Relaxed surfaces of AuSi17Ta36C18 (P-6m2)

Miller indices refer to the conventional cell with roughly a = 9.6 Å, c = 12.4 Å. A slab's termination, or an adsorbate's site, needn't be the most stable one. Unless it was free, the lattice is the bulk crystal's, which may come from another functional.

A (10-10) slab (2 Au, 36 C, 34 Si and 72 Ta atoms), relaxed in r2SCAN with the first 78 atoms held:
144
Lattice="9.6172 0 0 0 12.3857 0 0 0 32.5032" pbc="T T F"
C 1.599 3.073 12.079
C 4.809 3.133 12.064
C 8.018 3.073 12.079
C 1.599 9.312 12.079
C 4.809 9.253 12.064
C 8.018 9.312 12.079
Si 0 0 13.002
Si 3.311 0 13.013
Si 6.306 0 13.013
Ta 0 4.245 13.002
Ta 3.185 4.322 12.994
Ta 6.432 4.322 12.994
Ta 0 8.141 13.002
Ta 3.185 8.064 12.994
Ta 6.432 8.064 12.994
Ta 1.628 1.874 13.942
Ta 7.99 1.874 13.942
Ta 4.809 2.016 13.894
Si 1.558 6.193 13.902
Si 4.809 6.193 13.887
Si 8.059 6.193 13.902
Ta 4.809 10.37 13.894
Ta 1.628 10.512 13.942
Ta 7.99 10.512 13.942
C 0 3.073 14.849
C 3.198 3.143 14.849
C 6.419 3.143 14.849
C 3.198 9.243 14.849
C 6.419 9.243 14.849
C 0 9.312 14.849
Au 4.809 0 15.779
Ta 1.585 4.322 15.765
Ta 8.032 4.322 15.765
Ta 4.809 4.361 15.779
Ta 4.809 8.024 15.779
Ta 1.585 8.064 15.765
Ta 8.032 8.064 15.765
Si 1.665 0 15.865
Si 7.952 0 15.865
Ta 0 1.904 16.706
Ta 3.176 2.016 16.721
Ta 6.441 2.016 16.721
Si 0 6.193 16.711
Si 3.17 6.193 16.725
Si 6.447 6.193 16.725
Ta 3.176 10.37 16.721
Ta 6.441 10.37 16.721
Ta 0 10.481 16.706
C 1.591 3.133 17.636
C 4.809 3.143 17.639
C 8.026 3.133 17.636
C 4.809 9.243 17.639
C 1.591 9.253 17.636
C 8.026 9.253 17.636
Si 3.162 0 18.458
Si 6.455 0 18.458
Si 0 0 18.555
Ta 0 4.306 18.555
Ta 3.209 4.322 18.577
Ta 6.408 4.322 18.577
Ta 0 8.08 18.555
Ta 3.209 8.064 18.577
Ta 6.408 8.064 18.577
Ta 1.602 1.904 19.48
Ta 4.809 1.874 19.452
Ta 8.016 1.904 19.48
Si 1.597 6.193 19.477
Si 4.809 6.193 19.532
Si 8.02 6.193 19.477
Ta 1.602 10.481 19.48
Ta 4.809 10.512 19.452
Ta 8.016 10.481 19.48
C 0 3.133 20.392
C 3.21 3.073 20.408
C 6.407 3.073 20.408
C 0 9.253 20.392
C 3.21 9.312 20.408
C 6.407 9.312 20.408
Au 0 0 7.066
Si 3.173 0 7.442
Si 6.444 0 7.442
Ta 1.645 1.791 8.543
Ta 4.809 1.793 8.54
Ta 7.972 1.791 8.543
Ta 1.645 10.594 8.543
Ta 4.809 10.592 8.54
Ta 7.972 10.594 8.543
C 0 3.029 9.239
C 3.201 3.095 9.21
C 6.417 3.095 9.21
C 3.201 9.29 9.21
C 6.417 9.29 9.21
C 0 9.357 9.239
Ta 1.586 4.165 10.236
Ta 4.809 4.186 10.22
Ta 8.032 4.165 10.236
Ta 1.586 8.221 10.236
Ta 4.809 8.199 10.22
Ta 8.032 8.221 10.236
Si 1.646 0 10.295
Si 4.809 0 10.284
Si 7.971 0 10.295
Si 0 6.193 10.973
Si 3.187 6.193 10.957
Si 6.43 6.193 10.957
Ta 0 1.822 11.19
Ta 3.216 1.87 11.196
Ta 6.401 1.87 11.196
Ta 3.216 10.516 11.196
Ta 6.401 10.516 11.196
Ta 0 10.564 11.19
Ta 1.612 4.343 21.299
Ta 4.809 4.306 21.304
Ta 8.006 4.343 21.299
Ta 1.612 8.043 21.299
Ta 8.006 8.043 21.299
Ta 4.809 8.079 21.304
Si 1.577 0 21.483
Si 4.809 0 21.474
Si 8.04 0 21.483
Ta 0 2.017 22.223
Ta 3.198 1.979 22.233
Ta 6.419 1.979 22.233
Si 0 6.193 22.199
Si 3.221 6.193 22.218
Si 6.397 6.193 22.218
Ta 0 10.369 22.223
Ta 3.198 10.407 22.233
Ta 6.419 10.407 22.233
C 1.601 3.092 23.248
C 8.016 3.092 23.248
C 1.601 9.293 23.248
C 8.016 9.293 23.248
C 4.809 3.066 23.253
C 4.809 9.32 23.253
Ta 0 4.39 23.953
Ta 3.211 4.36 23.951
Ta 6.406 4.36 23.951
Ta 0 7.996 23.953
Ta 3.211 8.026 23.951
Ta 6.406 8.026 23.951
Si 1.627 6.193 24.976
Si 4.809 6.193 24.968
Si 7.99 6.193 24.976

A (10-10) slab (2 Au, 36 C, 34 Si and 72 Ta atoms), relaxed in r2SCAN with the first 78 atoms held:
144
Lattice="9.6172 0 0 0 12.3857 0 0 0 32.6314" pbc="T T F"
C 0 3.073 12.169
C 3.198 3.143 12.169
C 6.419 3.143 12.169
C 3.198 9.243 12.169
C 6.419 9.243 12.169
C 0 9.312 12.169
Au 4.809 0 13.099
Ta 1.585 4.322 13.085
Ta 8.032 4.322 13.085
Ta 4.809 4.361 13.099
Ta 4.809 8.024 13.099
Ta 1.585 8.064 13.085
Ta 8.032 8.064 13.085
Si 1.665 0 13.185
Si 7.952 0 13.185
Ta 0 1.904 14.026
Ta 3.176 2.016 14.042
Ta 6.441 2.016 14.042
Si 0 6.193 14.031
Si 3.17 6.193 14.045
Si 6.447 6.193 14.045
Ta 3.176 10.37 14.042
Ta 6.441 10.37 14.042
Ta 0 10.481 14.026
C 1.591 3.133 14.957
C 4.809 3.143 14.959
C 8.026 3.133 14.957
C 4.809 9.243 14.959
C 1.591 9.253 14.957
C 8.026 9.253 14.957
Si 3.162 0 15.779
Si 6.455 0 15.779
Si 0 0 15.875
Ta 0 4.306 15.875
Ta 3.209 4.322 15.898
Ta 6.408 4.322 15.898
Ta 0 8.08 15.875
Ta 3.209 8.064 15.898
Ta 6.408 8.064 15.898
Ta 1.602 1.904 16.8
Ta 4.809 1.874 16.772
Ta 8.016 1.904 16.8
Si 1.597 6.193 16.798
Si 8.02 6.193 16.798
Ta 1.602 10.481 16.8
Ta 4.809 10.512 16.772
Ta 8.016 10.481 16.8
Si 4.809 6.193 16.853
C 0 3.133 17.713
C 3.21 3.073 17.729
C 6.407 3.073 17.729
C 0 9.253 17.713
C 3.21 9.312 17.729
C 6.407 9.312 17.729
Ta 1.624 4.322 18.643
Ta 7.993 4.322 18.643
Ta 1.624 8.064 18.643
Ta 7.993 8.064 18.643
Si 1.497 0 18.662
Si 4.809 0 18.652
Si 8.12 0 18.662
Ta 4.809 4.245 18.652
Ta 4.809 8.141 18.652
Ta 0 2.016 19.543
Si 0 6.193 19.536
Ta 0 10.37 19.543
Ta 3.181 1.874 19.591
Ta 6.436 1.874 19.591
Si 3.251 6.193 19.551
Si 6.367 6.193 19.551
Ta 3.181 10.512 19.591
Ta 6.436 10.512 19.591
C 1.611 3.143 20.498
C 4.809 3.073 20.498
C 8.006 3.143 20.498
C 1.611 9.243 20.498
C 8.006 9.243 20.498
C 4.809 9.312 20.498
Si 1.682 0 7.6
Si 4.809 0 7.635
Si 7.935 0 7.6
Ta 0 1.735 8.637
Ta 3.226 1.849 8.633
Ta 6.391 1.849 8.633
Ta 3.226 10.536 8.633
Ta 6.391 10.536 8.633
Ta 0 10.651 8.637
C 4.809 3.189 9.26
C 4.809 9.197 9.26
C 1.589 3.059 9.352
C 8.029 3.059 9.352
C 1.589 9.327 9.352
C 8.029 9.327 9.352
Ta 0 4.145 10.336
Ta 3.182 4.234 10.324
Ta 6.435 4.234 10.324
Ta 0 8.241 10.336
Ta 3.182 8.151 10.324
Ta 6.435 8.151 10.324
Si 0 0 10.436
Si 3.321 0 10.371
Si 6.297 0 10.371
Si 1.547 6.193 11.049
Si 8.07 6.193 11.049
Si 4.809 6.193 11.069
Ta 4.809 2.002 11.224
Ta 4.809 10.384 11.224
Ta 1.633 1.836 11.318
Ta 7.984 1.836 11.318
Ta 1.633 10.55 11.318
Ta 7.984 10.55 11.318
Ta 0 4.398 21.388
Ta 3.228 4.354 21.382
Ta 6.389 4.354 21.382
Ta 0 7.988 21.388
Ta 3.228 8.032 21.382
Ta 6.389 8.032 21.382
Au 0 0 21.715
Si 3.122 0 21.693
Si 6.496 0 21.693
Ta 4.809 1.997 22.341
Si 1.636 6.193 22.309
Si 4.809 6.193 22.345
Si 7.982 6.193 22.309
Ta 4.809 10.389 22.341
Ta 1.61 2.102 22.357
Ta 8.007 2.102 22.357
Ta 1.61 10.283 22.357
Ta 8.007 10.283 22.357
C 3.207 3.13 23.363
C 6.41 3.13 23.363
C 0 3.187 23.351
C 0 9.199 23.351
C 3.207 9.255 23.363
C 6.41 9.255 23.363
Ta 1.617 4.441 24.093
Ta 4.809 4.368 24.078
Ta 8 4.441 24.093
Ta 1.617 7.945 24.093
Ta 8 7.945 24.093
Ta 4.809 8.018 24.078
Si 0 6.193 25.201
Si 3.284 6.193 25.18
Si 6.334 6.193 25.18

A (0001) slab (1 Au, 18 C, 17 Si and 36 Ta atoms), relaxed in r2SCAN with the first 27 atoms held:
72
Lattice="9.6172 0 0 -4.8086 8.3287 0 0 0 27.2857" pbc="T T F"
Ta 4.809 2.776 11.695
Ta 0 0 11.811
Ta 3.223 0.014 11.772
Ta 6.394 0.014 11.772
Ta 1.624 2.785 11.772
Ta 7.993 2.785 11.772
Ta 3.209 5.53 11.772
Ta 6.408 5.53 11.772
Ta 0 5.552 11.756
Si 0 1.892 13.643
Si 3.251 1.877 13.643
Si 6.367 1.877 13.643
Si -1.597 4.63 13.643
Si 1.597 4.63 13.643
Si 4.809 4.575 13.643
Si -3.17 7.383 13.643
Si 0 7.397 13.643
Si 3.17 7.383 13.643
Ta 0 0 15.474
Ta 3.223 0.014 15.514
Ta 6.394 0.014 15.514
Ta 1.624 2.785 15.514
Ta 7.993 2.785 15.514
Ta 3.209 5.53 15.514
Ta 6.408 5.53 15.514
Ta 0 5.552 15.53
Ta 4.809 2.776 15.591
Si 3.601 0.354 7.285
Si 6.016 0.354 7.285
Si -1.963 6.434 7.316
Si 1.963 6.434 7.316
Au 0 0.078 7.421
Si 0 5.259 7.413
Si 4.809 2.832 7.464
Ta 4.809 4.574 9.338
Ta 0 7.343 9.311
Ta 3.194 1.85 9.372
Ta 6.423 1.85 9.372
Ta -1.59 4.605 9.39
Ta 1.59 4.605 9.39
Ta -3.178 7.398 9.403
Ta 3.178 7.398 9.403
Ta 0 1.886 9.461
C 4.809 0.931 10.518
C 3.239 3.719 10.529
C 6.378 3.719 10.529
C 4.809 6.47 10.527
C 1.585 0.922 10.564
C 8.032 0.922 10.564
C 0 3.729 10.584
C -1.604 6.449 10.573
C 1.604 6.449 10.573
C 1.647 0.915 16.707
C 7.97 0.915 16.707
C 0 3.695 16.722
C -1.602 6.501 16.731
C 1.602 6.501 16.731
C 4.809 6.477 16.708
C 4.809 0.922 16.783
C 3.192 3.69 16.794
C 6.425 3.69 16.794
Ta 0 1.774 17.817
Ta -3.21 7.392 17.84
Ta 3.21 7.392 17.84
Ta 3.16 1.842 17.942
Ta 6.457 1.842 17.942
Ta -1.593 4.636 17.904
Ta 1.593 4.636 17.904
Ta 4.809 4.653 17.875
Ta 0 7.399 17.87
Si -1.205 2.862 19.82
Si 1.205 2.862 19.82

A (10-11) slab (2 Au, 36 C, 34 Si and 72 Ta atoms), relaxed in r2SCAN with the first 48 atoms held:
144
Lattice="9.6172 0 0 4.8086 14.9256 0 0 0 27.8805" pbc="T T F"
C 8.018 10.245 12.064
C 11.216 10.245 12.064
C 4.809 10.303 12.084
Ta 7.99 8.21 12.94
Ta 11.245 8.21 12.94
Ta 4.809 8.355 12.979
Si 6.406 13.353 13.032
Si 12.829 13.353 13.032
Ta 3.176 3.432 13.076
Ta 6.441 3.432 13.076
Ta 9.617 3.533 13.125
Si 9.617 13.322 13.077
C 1.591 1.994 13.211
C 4.809 1.984 13.208
C 8.026 1.994 13.211
Ta 3.209 0.482 13.329
Ta 6.408 0.482 13.329
Ta 9.617 0.508 13.319
Au 4.809 5.63 13.418
Si 7.952 5.582 13.49
Si 11.282 5.582 13.49
Ta 9.617 10.702 13.483
Ta 6.432 10.771 13.519
Ta 12.802 10.771 13.519
C 9.617 8.7 14.361
C 3.198 8.757 14.4
C 6.419 8.757 14.4
Ta 9.617 6.693 15.25
Ta 3.176 6.777 15.325
Ta 6.441 6.777 15.325
Si 4.809 11.825 15.304
Si 8.059 11.817 15.317
Si 11.175 11.817 15.317
Ta 1.602 1.985 15.427
Ta 4.809 2.026 15.421
Ta 8.016 1.985 15.427
C 3.21 0.497 15.545
C 6.407 0.497 15.545
C 9.617 0.456 15.498
Si 3.162 4.135 15.642
Si 6.455 4.135 15.642
Ta 6.432 13.876 15.607
Ta 12.802 13.876 15.607
Si 9.617 4.081 15.722
Ta 9.617 13.935 15.657
Ta 8.032 9.224 15.818
Ta 11.202 9.224 15.818
Ta 4.809 9.249 15.852
C 4.809 13.266 7.668
C 8.015 13.307 7.69
C 11.219 13.307 7.69
Si 1.496 1.673 8.196
Si 4.809 1.676 8.183
Si 8.122 1.673 8.196
Si 4.809 8.847 8.376
Si 7.933 8.863 8.409
Si 11.301 8.863 8.409
C 4.809 5.19 8.52
Ta 4.809 11.432 8.473
Ta 8.014 11.454 8.472
Ta 11.22 11.454 8.472
C 8.025 5.239 8.62
C 11.209 5.239 8.62
Ta 3.175 3.719 8.745
Ta 6.442 3.719 8.745
Ta 3.221 6.658 8.75
Ta 6.396 6.658 8.75
Ta 6.401 13.987 8.736
Ta 12.833 13.987 8.736
Ta 9.617 3.773 8.806
Ta 9.617 6.707 8.777
Ta 9.617 14.001 8.769
C 6.414 11.845 9.79
C 9.617 11.836 9.792
C 12.82 11.845 9.79
Ta 9.617 9.729 10.627
Ta 3.207 9.754 10.647
Ta 6.411 9.754 10.647
Si 4.809 14.896 10.719
Si 7.986 14.888 10.737
Si 11.249 14.888 10.737
Ta 4.809 4.996 10.786
C 3.193 3.526 10.885
C 6.424 3.526 10.885
C 9.617 3.584 10.937
Ta 7.99 5.101 10.941
Ta 11.244 5.101 10.941
Ta 1.587 2.04 10.988
Ta 4.809 2.001 10.954
Ta 8.03 2.04 10.988
Si 3.333 7.193 11.166
Si 6.284 7.193 11.166
Si 9.617 7.185 11.181
Ta 4.809 12.31 11.23
Ta 8.02 12.302 11.242
Ta 11.215 12.302 11.242
C 4.809 7.228 16.741
C 8.027 7.223 16.731
C 11.208 7.223 16.731
Ta 4.809 5.143 17.482
Ta 8.016 5.157 17.52
Ta 11.218 5.157 17.52
Si 6.428 10.242 17.622
Si 9.617 10.246 17.615
Si 12.806 10.242 17.622
Ta 9.617 0.432 17.665
Ta 3.194 0.479 17.734
Ta 6.423 0.479 17.734
C 6.42 13.862 17.816
C 9.617 13.873 17.821
C 12.814 13.862 17.816
Ta 4.809 12.333 17.851
Ta 8.021 12.335 17.852
Ta 11.213 12.335 17.852
Si 4.809 2.539 18.044
Si 1.519 2.523 18.084
Si 8.098 2.523 18.084
Ta 3.207 7.693 18.176
Ta 6.411 7.693 18.176
Ta 9.617 7.692 18.164
C 3.213 5.638 18.935
C 6.404 5.638 18.935
C 9.617 5.679 18.948
Ta 3.189 3.561 19.725
Ta 6.428 3.561 19.725
Ta 9.617 3.717 19.811
Ta 6.474 13.677 19.946
Ta 12.76 13.677 19.946
Ta 6.398 10.748 20.038
Ta 9.617 10.739 20.024
Ta 12.836 10.748 20.038
Ta 9.617 13.696 19.951
C 4.809 12.242 20.179
C 8.011 12.193 20.185
C 11.223 12.193 20.185
Ta 4.809 5.89 20.293
Ta 8.002 5.932 20.325
Ta 11.232 5.932 20.325
Si 3.496 0.977 20.444
Si 6.121 0.977 20.444
Si 4.809 8.5 20.375
Si 7.999 8.531 20.352
Si 11.235 8.531 20.352
Au 9.617 0.863 20.608
